Relaxed surfaces of CdMg3O4 (Cmmm)

Miller indices refer to the conventional cell with roughly a = 8.7 Å, b = 6.1 Å, c = 3.1 Å. A slab's termination, or an adsorbate's site, needn't be the most stable one. Unless it was free, the lattice is the bulk crystal's, which may come from another functional.

A (100) slab (3 Cd, 9 Mg and 12 O atoms), relaxed in r2SCAN with the first 8 atoms held:
24
Lattice="3.0697 0 0 0 6.1854 0 0 0 25.3661" pbc="T T F"
Mg 0 0 11.55
O 1.535 1.411 11.55
Cd 0 3.093 11.55
O 1.535 4.774 11.55
O 0 0 13.645
Mg 1.535 1.546 13.73
Mg 1.535 4.639 13.73
O 0 3.093 13.816
Cd 0 0 7.069
O 1.535 1.672 7.222
O 1.535 4.513 7.222
Mg 0 3.093 7.291
O 0 3.093 9.305
O 0 0 9.429
Mg 1.535 1.516 9.376
Mg 1.535 4.67 9.376
Cd 0 0 15.919
O 1.535 1.689 15.896
Mg 0 3.093 15.908
O 1.535 4.496 15.896
Mg 1.535 1.576 18.021
Mg 1.535 4.609 18.021
O 0 3.093 18.051
O 0 0 18.181

A (021) slab (5 Cd, 15 Mg and 20 O atoms), relaxed in r2SCAN:
40
Lattice="6.1643 0 0 -0.0038 6.1643 0 0 0 23.2848" pbc="T T F"
O 1.499 1.5 7.13
Cd 3.108 3.11 7.109
Mg 0.021 0.021 7.348
O 4.707 4.71 7.281
Mg 3.135 0.006 7.403
O 4.704 1.517 7.377
Mg 0.004 3.135 7.403
O 1.514 4.705 7.377
Cd 1.586 1.587 9.432
O 6.125 6.129 9.384
Mg 4.639 1.6 9.483
O 3.183 3.185 9.526
O 6.131 3.185 9.492
Mg 1.597 4.64 9.483
Mg 4.645 4.648 9.468
O 3.181 6.133 9.492
Cd 0.046 0.046 11.642
Mg 3.128 0.046 11.642
O 4.602 1.653 11.642
Mg 0.044 3.128 11.642
Mg 3.126 3.128 11.642
O 1.65 4.603 11.642
O 4.597 4.6 11.563
O 1.656 1.657 11.722
O 3.071 0.124 13.793
Mg 1.607 1.608 13.817
Mg 4.656 1.616 13.802
O 0.122 3.071 13.793
O 3.07 3.072 13.759
Mg 1.613 4.657 13.802
O 0.128 0.128 13.901
Cd 4.666 4.669 13.852
Mg 0.071 0.071 15.937
Mg 3.121 0.086 15.882
O 4.738 1.552 15.908
Mg 0.084 3.121 15.882
O 1.549 4.739 15.908
O 1.546 1.547 16.004
Cd 3.144 3.146 16.176
O 4.754 4.757 16.154
